Relaxed structures: P-3m1 BaMg2P2(0001) on F-43m GaSb(111)B

4 cells of BaMg2P2(0001) on 4 of GaSb(111)B, with [2-1-10] along [10-1]; the film is strained by −0.7% and −0.7% in the plane and +0.4% along its normal. The learned potential PET-MAD placed the film on the substrate, for up to three pairs of terminations. DFT then relaxed up to 6 Å on each side of the interface, with the rest of the substrate held and the rest of the film rigid, and the same atoms of each slab alone.

The interface (12 Ba, 28 Ga, 24 Mg, 24 P and 28 Sb atoms), relaxed in r2SCAN+rVV10:
116
Lattice="8.6404 0 0 4.3202 7.4828 0 0 0 60.48" pbc="T T F"
Ga 8.636 2.682 7.74
Ga 6.646 6.14 7.741
Ga 10.627 6.137 7.74
Sb 4.318 0.326 7.789
Sb 2.438 3.577 7.782
Sb 6.2 3.583 7.784
Sb 12.957 7.48 7.877
Ga 4.323 0.011 10.46
Ga 2.167 3.743 10.456
Ga 6.475 3.743 10.457
Ga 0.002 0.004 10.563
Sb 2.172 1.258 11.411
Sb 6.473 1.259 11.412
Sb 4.321 4.982 11.411
Sb 8.641 4.994 11.381
Ga 2.16 1.247 14.041
Ga 6.48 1.247 14.041
Ga 4.32 4.989 14.041
Ga 8.64 4.989 14.041
Sb 4.32 2.494 14.922
Sb 8.64 2.494 14.922
Sb 6.48 6.236 14.922
Sb 10.801 6.236 14.922
Ga 4.32 2.494 17.568
Ga 8.64 2.494 17.568
Ga 6.48 6.236 17.568
Ga 10.801 6.236 17.568
Sb 0 0 18.45
Sb 4.32 0 18.45
Sb 2.16 3.741 18.45
Sb 6.48 3.741 18.45
Ga 0 0 21.095
Ga 4.32 0 21.095
Ga 2.16 3.741 21.095
Ga 6.48 3.741 21.095
Sb 2.16 1.247 21.977
Sb 6.48 1.247 21.977
Sb 4.32 4.989 21.977
Sb 8.64 4.989 21.977
Ga 2.16 1.247 24.623
Ga 6.48 1.247 24.623
Ga 4.32 4.989 24.623
Ga 8.64 4.989 24.623
Sb 4.335 2.496 25.511
Sb 8.627 2.495 25.512
Sb 6.481 6.223 25.485
Sb 10.801 6.245 25.494
Ga 6.485 6.204 28.105
Ga 10.804 6.2 28.129
Ga 4.281 2.495 28.158
Ga 8.687 2.49 28.16
Sb 10.804 3.75 29.04
Sb 4.319 7.47 29.057
Sb 8.652 7.477 29.056
Sb 6.484 3.682 29.152
Mg 6.489 6.331 31.021
Mg 10.806 3.758 31.779
Mg 4.477 0.294 31.866
Mg 8.495 0.285 31.865
Ga 6.484 3.696 31.939
P 4.461 5.075 32.608
P 8.509 5.077 32.609
P 2.163 1.242 32.671
P 6.487 1.462 32.85
Ba 4.296 2.638 34.813
Ba 8.679 2.638 34.809
Ba 6.488 6.341 34.816
Ba 10.808 6.339 34.794
P 4.33 0.122 36.93
P 8.65 0.122 36.93
P 6.49 3.864 36.93
P 10.81 3.864 36.93
Mg 2.17 1.369 37.69
Mg 6.49 1.369 37.69
Mg 4.33 5.111 37.69
Mg 8.65 5.111 37.69
Mg 4.33 0.122 39.551
Mg 8.65 0.122 39.551
Mg 6.49 3.864 39.551
Mg 10.81 3.864 39.551
P 2.17 1.369 40.311
P 6.49 1.369 40.311
P 4.33 5.111 40.311
P 8.65 5.111 40.311
Ba 4.33 2.616 42.425
Ba 8.65 2.616 42.425
Ba 6.49 6.358 42.425
Ba 10.81 6.358 42.425
P 4.33 0.122 44.54
P 8.65 0.122 44.54
P 6.49 3.864 44.54
P 10.81 3.864 44.54
Mg 2.17 1.369 45.3
Mg 6.49 1.369 45.3
Mg 4.33 5.111 45.3
Mg 8.65 5.111 45.3
Mg 4.33 0.122 47.161
Mg 8.65 0.122 47.161
Mg 6.49 3.864 47.161
Mg 10.81 3.864 47.161
P 2.17 1.369 47.921
P 6.49 1.369 47.921
P 4.33 5.111 47.921
P 8.65 5.111 47.921
Ba 4.331 2.613 50.017
Ba 8.652 2.613 50.017
Ba 6.492 6.355 50.017
Ba 10.812 6.355 50.017
P 4.326 0.122 52.206
P 8.646 0.122 52.206
P 6.486 3.864 52.206
P 10.806 3.864 52.206
Mg 2.164 1.368 52.771
Mg 6.484 1.368 52.771
Mg 4.324 5.109 52.771
Mg 8.644 5.109 52.771

The strained slab of P-3m1 BaMg2P2(0001) alone (12 Ba, 24 Mg and 24 P atoms), relaxed in r2SCAN+rVV10:
60
Lattice="8.6404 0 0 4.3202 7.4828 0 0 0 34.56" pbc="T T F"
Mg 4.315 0.111 6.92
Mg 8.636 0.111 6.92
Mg 6.476 3.853 6.92
Mg 10.796 3.853 6.92
P 2.155 1.359 7.497
P 6.476 1.358 7.496
P 4.315 5.099 7.496
P 8.636 5.1 7.497
Ba 4.32 2.607 9.669
Ba 8.64 2.607 9.669
Ba 6.48 6.348 9.671
Ba 10.8 6.348 9.669
P 4.321 0.113 11.784
P 8.642 0.113 11.784
P 6.482 3.854 11.784
P 10.802 3.854 11.784
Mg 2.161 1.36 12.544
Mg 6.482 1.36 12.544
Mg 4.321 5.101 12.544
Mg 8.642 5.101 12.544
Mg 4.321 0.113 14.405
Mg 8.642 0.113 14.405
Mg 6.481 3.854 14.405
Mg 10.802 3.854 14.405
P 2.161 1.36 15.165
P 6.482 1.36 15.165
P 4.322 5.101 15.165
P 8.642 5.101 15.165
Ba 4.322 2.607 17.279
Ba 8.642 2.607 17.279
Ba 6.482 6.348 17.279
Ba 10.802 6.348 17.279
P 4.321 0.113 19.394
P 8.642 0.113 19.394
P 6.482 3.854 19.394
P 10.802 3.854 19.394
Mg 2.161 1.36 20.154
Mg 6.482 1.36 20.154
Mg 4.321 5.101 20.154
Mg 8.642 5.101 20.154
Mg 4.321 0.113 22.015
Mg 8.642 0.113 22.015
Mg 6.481 3.854 22.015
Mg 10.802 3.854 22.015
P 2.161 1.36 22.775
P 6.482 1.36 22.775
P 4.322 5.101 22.775
P 8.642 5.101 22.775
Ba 4.323 2.604 24.871
Ba 8.643 2.604 24.871
Ba 6.483 6.345 24.871
Ba 10.803 6.345 24.871
P 4.317 0.113 27.06
P 8.638 0.113 27.06
P 6.478 3.854 27.06
P 10.798 3.854 27.06
Mg 2.155 1.358 27.625
Mg 6.475 1.358 27.625
Mg 4.315 5.1 27.625
Mg 8.636 5.1 27.625

The interface (12 Ba, 28 Ga, 24 Mg, 24 P and 28 Sb atoms), relaxed in r2SCAN+rVV10:
116
Lattice="8.6404 0 0 4.3202 7.4828 0 0 0 60.48" pbc="T T F"
Sb 6.478 1.236 6.935
Ga 4.654 0.198 8.836
Ga 8.288 0.194 8.843
Ga 6.475 3.336 8.836
Ga 10.794 3.743 9.383
Sb 2.151 1.15 9.586
Sb 4.403 5.038 9.586
Sb 8.547 5.038 9.584
Sb 6.47 1.244 10.408
Ga 2.161 1.214 12.348
Ga 8.612 5.005 12.349
Ga 4.349 5.005 12.351
Ga 6.483 1.248 12.928
Sb 4.32 2.494 13.364
Sb 8.64 2.494 13.364
Sb 6.48 6.236 13.364
Sb 10.801 6.236 13.364
Ga 4.32 2.494 16.01
Ga 8.64 2.494 16.01
Ga 6.48 6.236 16.01
Ga 10.801 6.236 16.01
Sb 0 0 16.892
Sb 4.32 0 16.892
Sb 2.16 3.741 16.892
Sb 6.48 3.741 16.892
Ga 0 0 19.537
Ga 4.32 0 19.537
Ga 2.16 3.741 19.537
Ga 6.48 3.741 19.537
Sb 2.16 1.247 20.419
Sb 6.48 1.247 20.419
Sb 4.32 4.989 20.419
Sb 8.64 4.989 20.419
Ga 2.16 1.247 23.064
Ga 6.48 1.247 23.064
Ga 4.32 4.989 23.064
Ga 8.64 4.989 23.064
Sb 4.32 2.494 23.946
Sb 8.64 2.494 23.946
Sb 6.48 6.236 23.946
Sb 10.801 6.236 23.946
Ga 4.257 2.493 26.645
Ga 8.666 2.48 26.575
Ga 6.507 6.221 26.579
Ga 10.81 6.204 26.587
Sb 6.481 3.703 27.416
Sb 4.356 7.458 27.488
Sb 8.664 7.469 27.465
Sb 10.719 3.773 27.62
Ga 7.016 3.582 29.988
Ga 8.816 7.154 30.061
Ga 5.023 7.279 30.057
Sb 9.577 4.479 30.243
Sb 6.875 0.929 30.675
Sb 4.571 4.614 30.706
Ga 2.601 1.246 30.9
Mg 2.256 3.57 32.664
Mg 6.782 3.664 32.769
Mg 8.753 7.214 32.779
Mg 4.598 7.348 32.756
P 6.662 1.09 33.354
P 4.507 4.829 33.387
P 2.357 1.109 33.568
P 8.838 4.833 33.716
Ba 4.522 2.333 35.59
Ba 8.849 2.326 35.639
Ba 11.007 6.067 35.603
Ba 6.669 6.073 35.662
P 2.357 3.572 37.724
P 6.678 3.572 37.724
P 4.518 7.314 37.724
P 8.838 7.314 37.724
Mg 2.357 1.078 38.484
Mg 6.678 1.078 38.484
Mg 4.517 4.819 38.484
Mg 8.838 4.819 38.484
Mg 2.357 3.572 40.346
Mg 6.678 3.572 40.346
Mg 4.517 7.314 40.346
Mg 8.838 7.314 40.346
P 2.357 1.078 41.106
P 6.678 1.078 41.106
P 4.518 4.819 41.106
P 8.838 4.819 41.106
Ba 4.518 2.325 43.22
Ba 8.838 2.325 43.22
Ba 6.678 6.067 43.22
Ba 10.998 6.067 43.22
P 2.357 3.572 45.334
P 6.678 3.572 45.334
P 4.518 7.314 45.334
P 8.838 7.314 45.334
Mg 2.357 1.078 46.094
Mg 6.678 1.078 46.094
Mg 4.517 4.819 46.094
Mg 8.838 4.819 46.094
Mg 2.357 3.572 47.955
Mg 6.678 3.572 47.955
Mg 4.517 7.314 47.955
Mg 8.838 7.314 47.955
P 2.357 1.078 48.715
P 6.678 1.078 48.715
P 4.518 4.819 48.715
P 8.838 4.819 48.715
Ba 4.519 2.322 50.811
Ba 8.839 2.322 50.811
Ba 6.679 6.064 50.811
Ba 10.999 6.064 50.811
P 2.353 3.573 53
P 6.674 3.573 53
P 4.513 7.314 53
P 8.834 7.314 53
Mg 2.351 1.077 53.565
Mg 6.671 1.077 53.565
Mg 4.511 4.818 53.565
Mg 8.832 4.818 53.565
